Relaxed surfaces of ZrVSi (I4/mmm)

Miller indices refer to the conventional cell with roughly a = 3.7 Å, c = 14.5 Å. A slab's termination, or an adsorbate's site, needn't be the most stable one. Unless it was free, the lattice is the bulk crystal's, which may come from another functional.

A (112) slab (20 Si, 20 V and 20 Zr atoms, net moment 4.7 μB), relaxed in r2SCAN:
60
Lattice="5.2389 0 0 0 15.3152 0 0 0 26.0653" pbc="T T F"
Si 0.021 1.674 7.425
Si 5.218 9.332 7.425
Zr 2.635 2.34 7.833
Zr 2.604 9.997 7.833
V 1.247 7.226 8.25
V 3.971 7.233 8.235
V 1.268 14.891 8.235
V 3.992 14.883 8.25
Zr 5.231 4.319 8.524
Si 2.614 5.048 8.546
Zr 0.008 11.976 8.524
Si 2.625 12.706 8.546
Si 2.619 0.804 10.006
Si 2.62 8.461 10.006
Zr 0.003 1.507 10.217
Zr 5.236 9.165 10.217
V 1.321 6.297 10.58
V 3.922 6.3 10.56
V 1.317 13.958 10.56
V 3.917 13.955 10.58
Zr 2.623 3.482 10.913
Zr 2.616 11.139 10.913
Si 0.001 4.16 11.186
Si 5.238 11.818 11.186
Si 0 7.561 12.424
Si 0 15.219 12.424
Zr 2.62 0.596 12.684
Zr 2.619 8.254 12.684
V 1.31 5.417 13.033
V 3.929 5.417 13.033
V 1.31 13.075 13.033
V 3.929 13.075 13.033
Zr 0 2.581 13.381
Zr 0 10.239 13.381
Si 2.62 3.274 13.641
Si 2.619 10.931 13.641
Si 2.619 6.674 14.879
Si 2.62 14.332 14.879
Zr 5.236 7.353 15.153
Zr 0.003 15.011 15.153
V 1.298 4.538 15.485
V 3.937 4.535 15.506
V 1.302 12.192 15.506
V 3.941 12.196 15.485
Zr 2.622 1.67 15.848
Zr 2.617 9.328 15.848
Si 0 2.374 16.059
Si 0 10.031 16.059
Si 0.006 5.786 17.519
Zr 2.627 6.516 17.542
Si 5.233 13.444 17.519
Zr 2.612 14.174 17.542
V 1.373 3.609 17.816
V 3.887 3.602 17.83
V 1.352 11.26 17.83
V 3.866 11.267 17.816
Zr 0.016 0.838 18.233
Zr 5.223 8.495 18.233
Si 2.64 1.503 18.64
Si 2.599 9.161 18.64

A (001) slab (4 Si, 4 V and 4 Zr atoms), relaxed in r2SCAN:
12
Lattice="3.7045 0 0 0 3.7045 0 0 0 27.2767" pbc="T T F"
Zr 1.852 1.852 7.729
Si 0 0 8.305
V 1.852 0 10.062
V 0 1.852 10.062
Si 0 0 11.858
Zr 1.852 1.852 12.561
Zr 0 0 14.715
Si 1.852 1.852 15.418
V 1.852 0 17.214
V 0 1.852 17.214
Si 1.852 1.852 18.971
Zr 0 0 19.548

A (114) slab (20 Si, 20 V and 20 Zr atoms), relaxed in r2SCAN:
60
Lattice="5.2389 0 0 0 17.8015 0 0 0 24.3436" pbc="T T F"
Zr 2.619 5.399 7.625
Zr 0 14.3 7.625
Si 0 5.981 7.843
Si 2.619 14.882 7.843
Si 0 1.438 7.873
Si 2.619 10.339 7.873
V 1.377 8.106 8.096
V 3.861 8.106 8.096
V 1.242 17.007 8.096
V 3.997 17.007 8.096
Zr 2.619 2.002 8.446
Zr 0 10.903 8.446
Zr 0 3.752 9.514
Zr 2.619 12.653 9.514
Si 2.619 4.324 10.024
Si 0 13.225 10.024
V 1.312 6.576 10.078
V 3.927 6.576 10.078
Si 0 8.822 10.111
V 1.308 15.477 10.078
V 3.931 15.477 10.078
Si 2.619 17.723 10.111
Zr 0 0.521 10.523
Zr 2.619 9.422 10.523
Zr 2.619 2.23 11.719
Zr 0 11.131 11.719
Si 0 2.832 12.129
Si 2.619 11.733 12.129
V 1.31 5.046 12.172
V 3.929 5.046 12.172
Si 2.619 7.26 12.214
V 1.31 13.947 12.172
V 3.929 13.947 12.172
Si 0 16.161 12.214
Zr 0 7.862 12.625
Zr 2.619 16.763 12.625
Zr 0 0.671 13.821
Zr 2.619 9.572 13.821
Si 2.619 1.27 14.233
Si 0 10.171 14.233
V 1.308 3.516 14.266
V 3.931 3.516 14.266
Si 0 5.769 14.319
V 1.312 12.417 14.266
V 3.927 12.417 14.266
Si 2.619 14.669 14.319
Zr 2.619 6.34 14.829
Zr 0 15.241 14.829
Zr 0 8.09 15.897
Zr 2.619 16.991 15.897
V 1.242 1.986 16.247
V 3.997 1.986 16.247
V 1.377 10.887 16.247
V 3.861 10.887 16.247
Si 2.619 4.112 16.501
Si 2.619 8.655 16.471
Si 0 13.012 16.501
Si 0 17.555 16.471
Zr 0 4.694 16.718
Zr 2.619 13.594 16.718

A (100) slab (12 Si, 12 V and 12 Zr atoms), relaxed in r2SCAN:
36
Lattice="3.7045 0 0 0 14.3912 0 0 0 24.2611" pbc="T T F"
V 0 0 7.541
Si 1.852 5.376 7.463
Si 1.852 9.016 7.463
Zr 1.852 2.498 7.593
V 0 7.196 7.557
Zr 1.852 11.893 7.593
Zr 0 4.619 9.326
V 1.852 7.196 9.337
Zr 0 9.772 9.326
V 1.852 0 9.4
Si 0 1.81 9.375
Si 0 12.581 9.375
Zr 1.852 2.532 11.219
Si 1.852 5.376 11.175
V 0 7.196 11.155
Si 1.852 9.015 11.175
Zr 1.852 11.859 11.219
V 0 0 11.269
Zr 0 4.663 13.042
V 1.852 7.196 12.992
Zr 0 9.728 13.042
V 1.852 0 13.106
Si 0 1.82 13.086
Si 0 12.572 13.086
V 0 0 14.923
Zr 1.852 2.577 14.936
Si 1.852 5.385 14.886
V 0 7.196 14.861
Si 1.852 9.006 14.886
Zr 1.852 11.815 14.936
V 1.852 0 16.704
Zr 0 4.697 16.668
V 1.852 7.196 16.719
Zr 0 9.694 16.668
Si 0 1.82 16.798
Si 0 12.572 16.798

A (113) slab (20 Si, 20 V and 20 Zr atoms), relaxed in r2SCAN:
60
Lattice="5.2389 0 0 2.6194 16.397 0 0 0 25.9048" pbc="T T F"
Si 2.616 10.42 7.436
Zr 2.618 5.468 7.811
Si 5.237 6.068 7.948
V 1.359 8.224 7.938
V 3.857 8.219 7.946
Zr 5.235 11.004 7.933
Si 5.238 1.551 8.571
Zr 2.618 12.864 8.92
Zr 2.619 2.188 9.066
Si 5.237 13.562 9.062
V 3.851 15.747 9.07
V 6.616 15.75 9.066
Zr 5.241 4.057 9.901
Si 5.238 9.173 9.856
V 1.319 6.938 10.09
V 3.932 6.935 10.096
Zr 2.619 9.841 10.176
Si 2.622 4.685 10.322
Si 2.62 0.326 10.981
Zr 5.241 11.675 11.155
V 3.946 14.503 11.245
V 6.539 14.505 11.241
Zr 5.24 0.974 11.314
Si 2.622 12.309 11.535
Si 2.623 7.904 12.104
Zr 2.622 2.826 12.285
V 1.319 5.679 12.349
V 3.927 5.677 12.351
Zr 5.243 8.541 12.456
Si 5.242 3.483 12.622
Si 2.622 15.463 13.283
Zr 2.624 10.405 13.449
V 3.938 13.267 13.556
V 6.546 13.269 13.554
Zr 5.241 16.12 13.62
Si 5.243 11.043 13.801
Si 5.241 6.638 14.369
Zr 5.24 1.576 14.591
V 1.326 4.443 14.66
V 3.92 4.441 14.664
Zr 2.621 7.272 14.75
Si 2.62 2.223 14.924
Si 5.241 14.262 15.583
Zr 5.239 9.106 15.729
V 3.938 12.008 15.815
V 6.551 12.011 15.809
Si 2.619 9.774 16.048
Zr 2.622 14.889 16.004
Zr 2.619 0.361 16.839
V 1.231 3.199 16.835
V 3.996 3.197 16.839
Si 2.618 5.384 16.843
Zr 5.237 6.082 16.985
Si 5.238 0.998 17.334
Zr 2.616 7.942 17.971
V 3.978 10.722 17.966
V 6.477 10.727 17.959
Si 2.617 12.878 17.956
Zr 5.237 13.479 18.094
Si 5.235 8.526 18.469

A (103) slab (16 Si, 16 V and 16 Zr atoms), relaxed in r2SCAN:
48
Lattice="3.7045 0 0 0 18.1828 0 0 0 26.7279" pbc="T T F"
V 1.852 5.753 7.6
Si 1.852 3.163 7.914
Si 0 12.184 7.983
Zr 1.852 10.459 8.848
Zr 0 1.432 8.889
V 0 4.509 9.014
V 1.852 13.479 9.009
Zr 0 7.636 9.103
Zr 1.852 16.821 9.145
Si 0 15.054 9.979
Si 1.852 5.965 10.115
V 1.852 3.39 10.505
V 0 12.478 10.506
Si 0 9.929 10.748
Si 1.852 0.847 10.782
Zr 1.852 8.234 11.784
Zr 0 17.303 11.778
V 0 2.262 11.926
V 1.852 11.371 11.889
Zr 0 5.429 12.015
Zr 1.852 14.539 11.967
Si 1.852 3.719 13.032
Si 0 12.84 13.022
V 0 10.272 13.347
V 1.852 1.153 13.38
Si 0 7.706 13.696
Si 1.852 16.768 13.705
Zr 1.852 5.996 14.714
V 0 0.054 14.838
V 1.852 9.163 14.802
Zr 0 15.069 14.76
Zr 0 3.191 14.944
Zr 1.852 12.305 14.948
Si 0 10.578 15.945
Si 1.852 1.496 15.979
V 0 8.035 16.224
V 1.852 17.129 16.221
Si 0 5.46 16.614
Si 1.852 14.554 16.747
Zr 1.852 3.789 17.625
Zr 0 12.787 17.581
V 1.852 6.916 17.715
V 0 16.128 17.717
Zr 1.852 9.993 17.839
Zr 0 0.965 17.879
Si 1.852 17.423 18.744
Si 0 8.263 18.815
V 0 5.673 19.128

A (116) slab (24 Si, 24 V and 24 Zr atoms), relaxed in r2SCAN:
72
Lattice="5.2389 0 0 0 21.3101 0 0 0 27.5922" pbc="T T F"
Zr 0 14.98 7.692
Si 2.619 15.425 7.97
V 1.226 17.462 8.637
V 3.993 17.47 8.63
Si 5.235 19.692 8.893
Zr 2.625 13.041 9.314
Zr 2.616 2.205 9.464
Zr 2.616 20.084 9.587
Si 5.236 2.73 9.8
Si 0.005 13.37 9.793
V 1.333 15.535 10.279
V 3.924 15.543 10.271
V 1.366 4.761 10.439
V 3.858 4.757 10.442
Si 2.614 6.988 10.613
Si 2.621 17.714 10.781
Zr 0 0.251 11.013
Zr 0.002 10.974 11.073
Zr 5.234 7.372 11.3
Zr 0.002 18.208 11.285
Si 2.622 11.431 11.506
Si 2.619 0.688 11.612
V 1.315 13.584 11.996
V 3.929 13.587 11.993
V 1.32 2.873 12.121
V 3.921 2.87 12.124
Si 0.005 15.767 12.475
Si 5.236 5.03 12.581
Zr 2.619 8.933 12.659
Zr 2.621 19.612 12.858
Zr 2.616 5.586 13.05
Zr 2.625 16.212 13.014
Si 0 9.397 13.23
Si 0.002 20.125 13.368
V 1.292 11.601 13.736
V 3.949 11.6 13.737
V 1.329 0.987 13.856
V 3.911 0.986 13.856
Si 2.622 13.772 14.224
Si 2.619 3.189 14.362
Zr 5.236 7.001 14.542
Zr 0.006 17.685 14.578
Zr 0.002 14.285 14.734
Zr 0 3.654 14.933
Si 2.617 7.557 15.011
Si 2.624 18.13 15.117
V 1.302 9.717 15.468
V 3.939 9.714 15.472
V 1.31 20.31 15.599
V 3.935 20.313 15.596
Si 0 11.899 15.98
Si 0.002 1.156 16.087
Zr 2.615 5.215 16.293
Zr 2.621 15.689 16.308
Zr 2.621 1.613 16.519
Zr 2.619 12.336 16.58
Si 0.001 16.183 16.811
Si 5.234 5.599 16.979
V 1.238 7.83 17.15
V 3.985 7.826 17.153
V 1.304 18.354 17.321
V 3.953 18.362 17.313
Si 2.616 9.856 17.792
Si 2.624 20.527 17.799
Zr 5.236 13.814 18.005
Zr 5.236 10.382 18.128
Zr 0.006 20.856 18.278
Si 2.616 14.205 18.699
V 1.374 16.427 18.962
V 3.845 16.435 18.955
Si 0 18.472 19.622
Zr 2.62 18.917 19.9

A (107) slab (24 Si, 24 V and 24 Zr atoms), relaxed in r2SCAN:
72
Lattice="3.7045 0 0 0 29.6569 0 0 0 28.9599" pbc="T T F"
Si 0 29.079 7.64
Zr 1.852 27.18 7.883
V 0 1.899 8.477
V 1.852 0.15 9.218
Si 0 25.74 9.267
Si 1.852 10.664 9.426
Zr 0 8.808 9.697
Zr 1.852 23.804 9.667
V 0 28.178 10.071
Zr 1.852 2.91 10.543
Si 0 0.984 10.835
V 0 11.43 10.875
V 1.852 26.545 10.872
Si 0 22.381 11.038
Si 1.852 7.479 11.168
Zr 1.852 20.442 11.441
Zr 0 5.514 11.482
V 0 24.883 11.706
V 1.852 9.941 11.884
Zr 0 14.411 12.268
Zr 1.852 29.328 12.305
Si 1.852 12.473 12.395
Si 0 27.353 12.49
V 1.852 23.22 12.582
V 0 8.342 12.769
Si 0 19.04 12.814
Si 1.852 4.288 13.007
Zr 1.852 17.035 13.128
Zr 0 2.325 13.305
V 0 21.532 13.475
V 1.852 6.775 13.659
Zr 1.852 26.016 13.942
Zr 0 11.226 14.05
Si 0 24.037 14.153
Si 1.852 9.259 14.338
V 1.852 19.869 14.403
V 0 5.183 14.557
Si 0 15.793 14.622
Si 1.852 1.014 14.806
Zr 1.852 13.825 14.91
Zr 0 28.692 15.017
V 0 18.277 15.3
V 1.852 3.519 15.485
Zr 1.852 22.726 15.655
Zr 0 8.017 15.832
Si 0 20.764 15.952
Si 1.852 6.012 16.146
V 1.852 16.709 16.191
V 0 1.831 16.377
Si 1.852 27.355 16.469
Si 0 12.579 16.565
Zr 1.852 10.641 16.691
Zr 0 25.381 16.654
V 0 15.111 17.076
V 1.852 0.169 17.253
Zr 0 4.609 17.519
Zr 1.852 19.538 17.477
Si 0 17.572 17.792
Si 1.852 2.67 17.921
V 1.852 13.622 18.085
Si 1.852 24.068 18.123
V 0 28.163 18.087
Zr 0 22.142 18.416
V 1.852 26.531 18.889
Zr 0 1.248 19.292
Zr 1.852 16.243 19.263
Si 0 14.388 19.533
V 0 24.902 19.741
Si 1.852 28.969 19.693
V 1.852 23.154 20.482
Zr 0 27.529 21.076
Si 1.852 25.63 21.32

A (103) slab (16 Si, 16 V and 16 Zr atoms), relaxed in r2SCAN with the first 18 atoms held:
48
Lattice="3.7045 0 0 0 18.1828 0 0 0 26.3713" pbc="T T F"
Zr 0 3.684 11.811
Zr 1.852 12.776 11.811
V 0 6.827 11.898
V 1.852 15.919 11.898
Zr 1.852 0.879 11.985
Zr 0 9.97 11.985
Si 1.852 8.264 13.007
Si 0 17.355 13.007
V 1.852 5.695 13.364
V 0 14.787 13.364
Si 1.852 3.126 13.721
Si 0 12.218 13.721
Zr 0 1.42 14.743
Zr 1.852 10.512 14.743
V 0 4.563 14.83
V 1.852 13.654 14.83
Zr 0 7.706 14.917
Zr 1.852 16.797 14.917
V 0 1.219 7.59
V 1.852 10.31 7.59
Si 1.852 7.713 7.895
Si 0 16.804 7.895
Zr 0 5.982 8.855
Zr 1.852 15.074 8.855
V 0 9.056 8.999
V 1.852 18.147 8.999
Zr 1.852 3.11 9.097
Zr 0 12.202 9.097
Si 0 1.436 10.098
Si 1.852 10.528 10.098
V 1.852 7.945 10.481
V 0 17.036 10.481
Si 1.852 5.39 10.753
Si 0 14.481 10.753
Si 1.852 6.005 15.946
Si 0 15.096 15.946
V 1.852 3.461 16.228
V 0 12.553 16.228
Si 1.852 0.884 16.718
Si 0 9.975 16.718
Zr 1.852 8.227 17.569
Zr 0 17.318 17.569
V 0 2.432 17.721
V 1.852 11.523 17.721
Zr 0 5.474 17.847
Zr 1.852 14.565 17.847
Si 1.852 3.747 18.741
Si 0 12.838 18.741

A (104) slab (16 Si, 16 V and 16 Zr atoms), relaxed in r2SCAN:
48
Lattice="3.7045 0 0 0 20.6561 0 0 0 26.6374" pbc="T T F"
Si 1.852 2.56 7.549
V 1.852 5.176 7.639
Zr 0 0.8 8.319
V 0 3.72 8.847
Si 0 11.386 8.928
Zr 0 6.761 9.392
Zr 1.852 9.561 9.55
Si 1.852 20.425 10.031
V 1.852 2.366 10.143
V 1.852 12.517 10.145
Si 1.852 4.969 10.164
Zr 1.852 15.778 10.689
Zr 0 18.56 10.866
Si 0 13.931 11.316
V 0 1.003 11.383
Si 0 8.776 11.362
V 0 11.323 11.464
Zr 0 4.116 11.945
Zr 1.852 6.959 12.152
Si 1.852 17.735 12.632
V 1.852 20.318 12.645
Si 1.852 2.265 12.686
V 1.852 10.034 12.695
Zr 1.852 13.163 13.238
Zr 0 15.889 13.401
Si 0 6.13 13.949
V 0 19.018 13.942
V 0 8.734 13.99
Si 0 11.316 14.006
Zr 0 1.437 14.483
Zr 1.852 4.279 14.69
V 1.852 17.729 15.173
V 1.852 7.393 15.252
Si 1.852 15.121 15.322
Si 1.852 20.276 15.274
Zr 1.852 10.492 15.77
Zr 0 13.274 15.949
Si 0 3.427 16.472
V 0 6.03 16.493
V 0 16.535 16.494
Si 0 8.626 16.605
Zr 0 19.491 17.086
Zr 1.852 1.635 17.244
Si 1.852 17.666 17.709
V 1.852 4.677 17.789
Zr 1.852 7.596 18.316
V 0 3.222 18.996
Si 0 5.837 19.087

A (101) slab (12 Si, 12 V and 12 Zr atoms, net moment 1.4 μB), relaxed in r2SCAN with the first 14 atoms held:
36
Lattice="3.7045 0 0 0 14.8604 0 0 0 25.7625" pbc="T T F"
Zr 0 4.508 11.088
Zr 1.852 11.938 11.088
V 1.852 6.968 11.721
V 0 14.399 11.721
Zr 1.852 1.999 12.354
Zr 0 9.429 12.354
Si 1.852 4.749 13.062
Si 0 12.179 13.062
V 0 6.507 13.515
V 1.852 13.937 13.515
Si 0 0.834 13.967
Si 1.852 8.265 13.967
Zr 0 3.585 14.675
Zr 1.852 11.015 14.675
Zr 0 5.541 7.644
V 0 0.577 8.19
V 1.852 7.844 8.231
Zr 1.852 2.937 8.777
Zr 0 10.286 8.836
Si 0 13.098 9.388
Si 1.852 5.653 9.519
V 1.852 0 9.955
V 0 7.43 9.983
Si 0 1.783 10.388
Si 1.852 9.213 10.395
V 0 13.462 15.226
V 1.852 6.077 15.275
Zr 0 8.555 15.931
Zr 1.852 1.108 15.995
Si 1.852 3.912 16.643
Si 0 11.311 16.692
V 0 5.621 17.002
V 1.852 13.079 17.008
Si 0 14.673 17.439
Si 1.852 7.325 17.558
Zr 1.852 9.995 18.03

A (101) slab (12 Si, 12 V and 12 Zr atoms), relaxed in r2SCAN with the first 12 atoms held:
36
Lattice="3.7045 0 0 0 14.8604 0 0 0 25.1292" pbc="T T F"
Zr 1.852 1.999 11.088
Zr 0 9.429 11.088
Si 1.852 4.749 11.795
Si 0 12.179 11.795
V 0 6.507 12.248
V 1.852 13.937 12.248
Si 0 0.834 12.7
Si 1.852 8.265 12.7
Zr 0 3.585 13.408
Zr 1.852 11.015 13.408
V 1.852 6.045 14.042
V 0 13.475 14.042
Zr 1.852 3.046 7.716
Zr 0 10.476 7.716
Si 1.852 5.699 8.202
Si 0 13.129 8.202
V 0 7.386 8.756
V 1.852 14.817 8.756
Si 0 1.725 9.06
Si 1.852 9.155 9.06
Zr 0 4.469 9.833
Zr 1.852 11.899 9.833
V 1.852 6.959 10.473
V 0 14.389 10.473
Zr 1.852 1.06 14.691
Zr 0 8.49 14.691
Si 1.852 3.791 15.345
Si 0 11.221 15.345
V 0 5.573 15.781
V 1.852 13.003 15.781
Si 1.852 7.328 16.377
Si 0 14.758 16.377
Zr 0 2.719 16.928
Zr 1.852 10.15 16.928
V 1.852 4.991 17.517
V 0 12.421 17.517

A (105) slab (20 Si, 20 V and 20 Zr atoms), relaxed in r2SCAN:
60
Lattice="3.7045 0 0 0 23.456 0 0 0 29.2309" pbc="T T F"
Si 1.852 2.049 7.579
V 1.852 4.614 7.997
Zr 0 0.218 8.14
V 0 3.032 9.021
Si 1.852 22.484 9.742
Zr 0 5.983 9.896
Si 0 10.59 9.907
V 1.852 1.571 10.131
Zr 1.852 8.713 10.352
Zr 0 20.633 10.415
Si 1.852 4.128 10.478
V 0 0.091 11.195
V 1.852 11.59 11.214
Si 1.852 19.445 11.979
Si 0 7.739 12.077
Zr 1.852 14.753 12.149
Zr 0 3.082 12.151
V 1.852 22.035 12.294
V 0 10.262 12.431
Si 0 12.855 12.552
Zr 0 17.489 12.593
Si 1.852 1.16 12.657
Zr 1.852 5.856 12.687
V 0 20.523 13.417
V 1.852 8.85 13.534
Zr 0 0.09 14.309
Si 1.852 16.48 14.265
Si 0 4.835 14.394
Zr 1.852 11.891 14.385
V 1.852 19.041 14.554
V 0 7.421 14.676
Zr 0 14.571 14.845
Si 1.852 21.627 14.836
Zr 1.852 2.916 14.921
Si 0 9.982 14.965
V 0 17.612 15.696
V 1.852 5.939 15.813
Zr 0 20.606 16.543
Si 0 1.846 16.573
Zr 1.852 8.973 16.637
Si 1.852 13.607 16.678
V 1.852 16.2 16.799
V 0 4.427 16.937
Zr 0 11.709 17.081
Zr 1.852 23.38 17.079
Si 1.852 18.723 17.153
Si 0 7.017 17.251
V 1.852 2.915 18.035
V 0 14.872 18.015
Zr 1.852 5.829 18.815
Si 0 22.334 18.751
Zr 0 17.749 18.879
V 0 1.435 19.099
Si 1.852 15.872 19.323
Zr 1.852 20.479 19.334
Si 0 3.978 19.488
V 1.852 23.43 20.209
Zr 1.852 2.788 21.09
V 0 21.848 21.232
Si 0 0.957 21.652

A (106) slab (24 Si, 24 V and 24 Zr atoms), relaxed in r2SCAN:
72
Lattice="3.7045 0 0 0 26.479 0 0 0 31.1341" pbc="T T F"
Si 1.852 1.537 7.663
Zr 0 26.177 8.009
V 0 2.372 9.077
Si 1.852 24.91 9.54
V 1.852 0.908 10.136
Zr 0 23.026 10.069
Zr 0 5.381 10.32
Si 1.852 3.459 10.552
Si 0 9.952 10.628
Zr 1.852 8.024 11.011
V 0 25.845 11.067
V 0 12.484 11.164
Si 1.852 21.734 11.539
Zr 0 19.835 12.029
V 1.852 24.271 12.025
V 1.852 10.864 12.11
Zr 0 2.278 12.217
Si 1.852 0.32 12.62
Si 0 6.872 12.617
Zr 1.852 4.934 12.995
V 0 22.669 13.021
Zr 1.852 13.777 13.123
V 0 9.336 13.169
Si 1.852 18.516 13.471
Si 0 11.876 13.611
Zr 0 16.532 13.865
V 1.852 21.043 14.014
V 1.852 7.817 14.17
Zr 0 25.567 14.172
Si 1.852 23.604 14.537
Si 0 3.778 14.624
Zr 1.852 1.832 15.027
V 0 19.445 14.999
V 0 6.315 15.158
Zr 1.852 10.748 15.247
Si 1.852 15.398 15.441
Si 0 8.821 15.693
Zr 0 13.471 15.885
V 1.852 17.905 15.976
V 1.852 4.774 16.135
Zr 0 22.387 16.107
Si 1.852 20.441 16.51
Si 0 0.615 16.598
V 0 16.402 16.964
Zr 1.852 25.132 16.962
V 0 3.176 17.12
Zr 1.852 7.687 17.269
Si 1.852 12.343 17.521
Si 0 5.703 17.664
Zr 0 10.443 18.01
V 1.852 14.883 17.964
V 1.852 1.55 18.113
Zr 0 19.285 18.14
Si 1.852 17.347 18.517
Si 0 23.899 18.514
Zr 1.852 21.941 18.918
V 0 13.355 19.023
Zr 1.852 4.385 19.105
V 0 26.427 19.11
Si 0 2.485 19.595
V 1.852 11.734 19.968
Zr 0 16.195 20.124
V 1.852 24.853 20.068
Si 1.852 14.266 20.505
Si 0 20.759 20.582
Zr 1.852 18.837 20.815
V 0 23.311 20.998
Zr 1.852 1.193 21.065
Si 0 25.788 21.594
V 1.852 21.847 22.057
Zr 1.852 24.521 23.125
Si 0 22.682 23.472

A (101) slab (12 Si, 12 V and 12 Zr atoms), relaxed in r2SCAN:
36
Lattice="3.7045 0 0 0 14.8604 0 0 0 25.7625" pbc="T T F"
V 1.852 7.127 7.63
Zr 0 9.385 8.226
Zr 1.852 2.114 8.334
Si 1.852 4.79 8.767
Si 0 12.182 8.829
V 1.852 13.872 9.348
V 0 6.522 9.386
Si 0 0.796 9.661
Si 1.852 8.293 9.811
Zr 1.852 11.006 10.447
Zr 0 3.575 10.458
V 1.852 6.033 11.113
V 0 13.478 11.091
Zr 1.852 1.086 11.684
Zr 0 8.509 11.748
Si 1.852 3.816 12.448
Si 0 11.268 12.42
V 0 5.584 12.91
V 1.852 13.012 12.852
Si 1.852 7.329 13.343
Si 0 14.78 13.314
Zr 1.852 10.088 14.014
Zr 0 2.65 14.078
V 0 12.564 14.65
V 1.852 5.119 14.67
Zr 1.852 0.161 15.305
Zr 0 7.59 15.315
Si 0 10.303 15.952
Si 1.852 2.94 16.101
V 0 4.724 16.413
V 1.852 12.074 16.376
Si 1.852 6.415 16.933
Si 0 13.807 16.996
Zr 0 1.622 17.428
Zr 1.852 9.212 17.537
V 0 11.47 18.132

A (102) slab (16 Si, 16 V and 16 Zr atoms, net moment 1.3 μB), relaxed in r2SCAN with the first 19 atoms held:
48
Lattice="3.7045 0 0 0 16.1864 0 0 0 29.0053" pbc="T T F"
Zr 0 6.961 11.956
V 0 3.854 12.44
V 0 11.947 12.44
Zr 0 0.748 12.924
Si 1.852 5.468 13.271
Si 0 9.486 13.256
Zr 1.852 14.206 13.603
V 1.852 3.006 14.087
V 1.852 11.1 14.087
Zr 1.852 7.993 14.571
Si 1.852 0.545 14.903
Si 0 12.713 14.918
Zr 0 5.265 15.25
V 0 2.159 15.734
V 0 10.252 15.734
Zr 0 15.238 16.218
Si 1.852 3.772 16.565
Si 0 7.79 16.55
Zr 1.852 12.511 16.897
V 1.852 6.531 7.552
Zr 1.852 11.431 8.151
Si 1.852 4.021 8.336
Zr 0 8.661 8.687
V 0 5.542 9.171
V 0 13.542 9.237
Zr 0 2.486 9.586
Si 1.852 7.17 9.988
Si 0 11.136 10.013
Zr 1.852 15.861 10.299
V 1.852 4.695 10.84
V 1.852 12.759 10.856
Zr 1.852 9.662 11.285
Si 1.852 2.22 11.564
Si 0 14.433 11.63
V 1.852 1.312 17.303
V 1.852 9.429 17.358
Zr 1.852 6.301 17.863
Si 0 11.046 18.218
Si 1.852 15.056 18.246
Zr 0 3.598 18.604
V 0 8.623 18.925
V 0 0.539 18.982
Zr 0 13.516 19.42
Si 1.852 2.019 19.721
Si 0 6.228 19.859
Zr 1.852 10.868 20.184
V 1.852 7.81 20.579
Si 0 9.304 21.354
